Relaxed crystal structures

V3PdSb3 (P63/mmc), relaxed in r2SCAN+rVV10:
{"group": "P6_3/mmc", "cell": {"a": 8.084, "c": 4.694}, "sites": [["V", "6h", 0.4439, 0.8878, 0.25], ["Pd", "2a", 0, 0, 0], ["Sb", "6h", 0.8107, 0.6214, 0.25]]}

V3PdSb3 (Ama2), relaxed in r2SCAN+rVV10:
{"group": "Ama2", "cell": {"a": 5.657, "b": 7.531, "c": 12.796}, "sites": [["V", "4a", 0, 0, 0], ["V", "4a", 0, 0, 0.3248], ["V", "4a", 0, 0, 0.6525], ["Pd", "4b", 0.25, 0.1776, 0.1617], ["Sb", "4b", 0.25, 0.3159, 0.6634], ["Sb", "4b", 0.25, 0.3272, 0.9753], ["Sb", "4b", 0.25, 0.3531, 0.3382]]}

V3PdSb3 (C2/m), relaxed in r2SCAN+rVV10:
{"group": "C2/m", "cell": {"a": 7.536, "b": 12.847, "c": 5.522, "beta": 91.23}, "sites": [["V", "4g", 0, 0.3344, 0], ["V", "4h", 0, 0.3443, 0.5], ["V", "4i", 0.3347, 0, 0.2905], ["Pd", "2a", 0, 0, 0], ["Pd", "2c", 0, 0, 0.5], ["Sb", "4i", 0.309, 0, 0.7749], ["Sb", "8j", 0.169, 0.1818, 0.2574]]}

V3PdSb3 (C2), relaxed in r2SCAN+rVV10:
{"group": "C2", "cell": {"a": 9.715, "b": 5.53, "c": 29.108, "beta": 90.66}, "sites": [["V", "4c", 0.0025, 0, 0.4254], ["V", "4c", 0.0745, 0.3102, 0.039], ["V", "4c", 0.0791, 0.7815, 0.0399], ["V", "4c", 0.0996, 0.2809, 0.3452], ["V", "4c", 0.1032, 0.8056, 0.3489], ["V", "4c", 0.1604, 0.5391, 0.6554], ["V", "4c", 0.1624, 0.5471, 0.9591], ["V", "4c", 0.2429, 0.2303, 0.4197], ["V", "4c", 0.2476, 0.7545, 0.4235], ["Pd", "4c", 0.0709, 0.8137, 0.1902], ["Pd", "4c", 0.1047, 0.3129, 0.1928], ["Pd", "4c", 0.1623, 0.5115, 0.8091], ["Sb", "4c", 0.0001, 0.5027, 0.4239], ["Sb", "4c", 0.0019, 0.5424, 0.117], ["Sb", "4c", 0.0106, 0.5452, 0.2705], ["Sb", "4c", 0.1539, 0.0351, 0.6561], ["Sb", "4c", 0.1603, 0.0435, 0.7851], ["Sb", "4c", 0.1662, 0.0498, 0.1149], ["Sb", "4c", 0.1686, 0.0449, 0.9617], ["Sb", "4c", 0.1711, 0.9956, 0.5013], ["Sb", "4c", 0.1749, 0.0352, 0.2683]]}

V3Sb2 (C2/m), relaxed in r2SCAN+rVV10:
{"group": "C2/m", "cell": {"a": 9.455, "b": 5.764, "c": 7.28, "beta": 112.92}, "sites": [["V", "4i", 0.0928, 0, 0.3485], ["V", "8j", 0.1469, 0.2457, 0.675], ["Sb", "4i", 0.1648, 0, 0.0071], ["Sb", "4i", 0.3955, 0, 0.6695]]}

V3PdSb3 (P3), relaxed in r2SCAN+rVV10:
{"group": "P3", "cell": {"a": 7.042, "c": 31.681}, "sites": [["V", "3d", 0.2677, 0.0109, 0], ["Sb", "1c", "2/3", "1/3", 0.0295], ["V", "3d", 0.101, 0.6784, 0.0465], ["Sb", "1a", 0, 0, 0.0643], ["V", "3d", 0.9304, 0.3315, 0.0908], ["Sb", "1b", "1/3", "2/3", 0.1176], ["V", "3d", 0.7593, -0.0132, 0.1343], ["Pd", "1c", "2/3", "1/3", 0.1475], ["V", "3d", 0.6062, 0.64, 0.179], ["Sb", "1a", 0, 0, 0.2088], ["Sb", "1b", "1/3", "2/3", 0.2349], ["Sb", "1c", "2/3", "1/3", 0.2294], ["V", "3d", 0.3115, 0.0033, 0.2719], ["Sb", "3d", 0.6599, -0.001, 0.3182], ["V", "3d", 0.3332, -0.0002, 0.364], ["Sb", "1a", 0, 0, 0.409], ["Sb", "1b", "1/3", "2/3", 0.4099], ["Sb", "1c", "2/3", "1/3", 0.4096], ["V", "3d", 0.3328, 0, 0.4552], ["Sb", "3d", 0.6669, 0.0002, 0.5007], ["V", "3d", 0.3338, -0.0006, 0.5463], ["Sb", "1a", 0, 0, 0.5915], ["Sb", "1b", "1/3", "2/3", 0.5924], ["Sb", "1c", "2/3", "1/3", 0.5918], ["V", "3d", 0.3327, 0.0014, 0.6375], ["Sb", "3d", 0.6663, -0.0002, 0.6842], ["Pd", "3d", 0.3346, -0.0036, 0.7271], ["Sb", "1a", 0, 0, 0.7697], ["Sb", "1b", "1/3", "2/3", 0.7763], ["Sb", "1c", "2/3", "1/3", 0.7711], ["Pd", "3d", 0.3301, 0.0094, 0.8174], ["Sb", "3d", 0.6616, -0.0046, 0.8599], ["Pd", "3d", 0.6253, 0.6648, 0.9093], ["Sb", "1a", 0, 0, 0.9376], ["Sb", "1b", "1/3", "2/3", 0.9747], ["Sb", "1c", "2/3", "1/3", 0.9385]]}

V3PdSb3 (P-1), relaxed in r2SCAN+rVV10:
{"group": "P-1", "cell": {"a": 6.91, "b": 6.924, "c": 7.195, "alpha": 64.14, "beta": 64.67, "gamma": 65.11}, "sites": [["V", "2i", 0.0848, 0.7354, 0.4057], ["V", "2i", 0.1723, 0.1552, 0.1762], ["V", "2i", 0.3136, 0.3337, 0.3371], ["Pd", "1a", 0, 0, 0], ["Pd", "1h", 0.5, 0.5, 0.5], ["Sb", "2i", 0.0968, 0.397, 0.7764], ["Sb", "2i", 0.2692, 0.8964, 0.5796], ["Sb", "2i", 0.4309, 0.7411, 0.0583]]}

V3PdSb3 (Cm), relaxed in r2SCAN+rVV10:
{"group": "Cm", "cell": {"a": 6.962, "b": 4.323, "c": 9.806, "beta": 104.17}, "sites": [["V", "2a", 0, 0, 0], ["V", "2a", 0.1019, 0, 0.2968], ["V", "2a", 0.2067, 0, 0.5933], ["Pd", "2a", 0.906, 0, 0.7161], ["Sb", "2a", 0.3982, 0, 0.1439], ["Sb", "2a", 0.598, 0, 0.8295], ["Sb", "2a", 0.8035, 0, 0.4386]]}

V3PdSb3 (P21), relaxed in r2SCAN+rVV10:
{"group": "P2_1", "cell": {"a": 7.402, "b": 5.567, "c": 7.507, "beta": 119.44}, "sites": [["V", "2a", 0.0144, 0, 0.0069], ["V", "2a", 0.3315, 0.2144, 0.3256], ["V", "2a", 0.3392, 0.983, 0.6635], ["Pd", "2a", 0.3096, 0.4753, 0.6361], ["Sb", "2a", 0.0297, 0.7344, 0.6786], ["Sb", "2a", 0.3087, 0.7245, 0.316], ["Sb", "2a", 0.3301, 0.2567, 0.9708]]}

V3PdSb3 (C2/c), relaxed in r2SCAN+rVV10:
{"group": "C2/c", "cell": {"a": 7.466, "b": 13.042, "c": 11.055, "beta": 91.62}, "sites": [["V", "4a", 0, 0, 0], ["V", "8f", 0.5058, 0.1718, 0.0018], ["V", "4e", 0, 0.0071, 0.25], ["Pd", "4e", 0, 0.3435, 0.25], ["Pd", "4e", 0, 0.6929, 0.25], ["V", "8f", 0.8221, 0.1718, 0.1103], ["Sb", "8f", 0.1653, 0.8505, 0.1345], ["Sb", "8f", 0.1831, 0.163, 0.127], ["Sb", "8f", 0.6654, 0.9891, 0.1134]]}

V3PdSb3 (P1), relaxed in r2SCAN+rVV10:
{"group": "P1", "cell": {"a": 6.997, "b": 6.936, "c": 7.18, "alpha": 63.97, "beta": 64.65, "gamma": 64.25}, "sites": [["V", "1a", 0.0848, 0.7354, 0.4057], ["V", "1a", 0.9178, 0.2845, 0.582], ["V", "1a", 0.1677, 0.1689, 0.1739], ["V", "1a", 0.8266, 0.8484, 0.8172], ["V", "1a", 0.323, 0.3447, 0.3284], ["V", "1a", 0.6871, 0.6752, 0.654], ["Pd", "1a", 0.0451, 0.9852, 0.963], ["Pd", "1a", 0.4813, 0.4796, 0.5436], ["Sb", "1a", 0.0892, 0.4038, 0.778], ["Sb", "1a", 0.9075, 0.613, 0.2154], ["Sb", "1a", 0.2718, 0.9017, 0.5699], ["Sb", "1a", 0.7358, 0.1156, 0.4083], ["Sb", "1a", 0.433, 0.7599, 0.0581], ["Sb", "1a", 0.5742, 0.2582, 0.9363]]}

V3PdSb3 (P3112), relaxed in r2SCAN+rVV10:
{"group": "P3_112", "cell": {"a": 7.499, "c": 16.607}, "sites": [["V", "3a", -0.0144, 0.0144, "1/3"], ["V", "3a", 0.659, 0.341, "1/3"], ["V", "3a", 0.3354, 0.6646, "1/3"], ["V", "3b", 0.0105, 0.9895, "5/6"], ["Pd", "3b", 0.348, 0.652, "5/6"], ["Pd", "3b", 0.7013, 0.2987, "5/6"], ["V", "6c", 1.0018, 0.3515, 0.0728], ["Sb", "6c", 0.0266, 0.7107, 0.0895], ["Sb", "6c", 0.3567, 0.3365, 0.0879], ["Sb", "6c", 0.6701, 0.9808, 0.0738]]}

V3PdSb3 (P3112), relaxed in r2SCAN+rVV10:
{"group": "P3_112", "cell": {"a": 7.456, "c": 16.876}, "sites": [["V", "3a", 0.0016, -0.0016, "1/3"], ["V", "3a", 0.6608, 0.3392, "1/3"], ["V", "3a", 0.3439, 0.6561, "1/3"], ["V", "3b", 0.0082, 0.9918, "5/6"], ["V", "3b", 0.3209, 0.6791, "5/6"], ["V", "3b", 0.6651, 0.3349, "5/6"], ["Pd", "6c", -0.0109, 0.3228, 0.0799], ["Sb", "6c", 0.0012, 0.689, 0.0896], ["Sb", "6c", 0.3554, 0.3346, 0.0778], ["Sb", "6c", 0.6328, 0.9672, 0.0838]]}

V3PdSb3 (P21/c), relaxed in r2SCAN+rVV10:
{"group": "P2_1/c", "cell": {"a": 8.603, "b": 7.46, "c": 16.635, "beta": 91.4}, "sites": [["V", "4e", 0.1315, 0.0918, 0.4223], ["V", "4e", 0.1258, 0.7445, 0.1724], ["V", "4e", 0.122, 0.7499, 0.834], ["V", "4e", 0.1319, 0.7299, 0.9949], ["V", "4e", 0.3659, 0.2361, 0.9964], ["V", "4e", 0.3812, 0.5722, 0.429], ["Pd", "4e", 0.3715, 0.2415, 0.1657], ["Pd", "4e", 0.4004, 0.2282, 0.3326], ["Sb", "4e", 0.0897, 0.0594, 0.9225], ["Sb", "4e", 0.1294, 0.0811, 0.2535], ["Sb", "4e", 0.1381, 0.0924, 0.5876], ["Sb", "4e", 0.358, 0.6012, 0.59], ["Sb", "4e", 0.3681, 0.5707, 0.2613], ["Sb", "4e", 0.4014, 0.5732, 0.9207]]}

V3PdSb3 (P21/c), relaxed in r2SCAN+rVV10:
{"group": "P2_1/c", "cell": {"a": 8.604, "b": 7.377, "c": 17.028, "beta": 89.9}, "sites": [["V", "4e", 0.1241, 0.1027, 0.4129], ["V", "4e", 0.1323, 0.7348, 0.1711], ["V", "4e", 0.12, 0.7389, 0.8335], ["V", "4e", 0.1278, 0.7272, 0.9949], ["Pd", "4e", 0.3995, 0.269, 0.995], ["V", "4e", 0.3651, 0.565, 0.4152], ["V", "4e", 0.3724, 0.2269, 0.1637], ["Pd", "4e", 0.3962, 0.2339, 0.3245], ["Sb", "4e", 0.0706, 0.0488, 0.9158], ["Sb", "4e", 0.1229, 0.0815, 0.2487], ["Sb", "4e", 0.1421, 0.0994, 0.5777], ["Sb", "4e", 0.3579, 0.6061, 0.579], ["Sb", "4e", 0.3666, 0.5681, 0.2554], ["Sb", "4e", 0.3922, 0.5741, 0.9073]]}
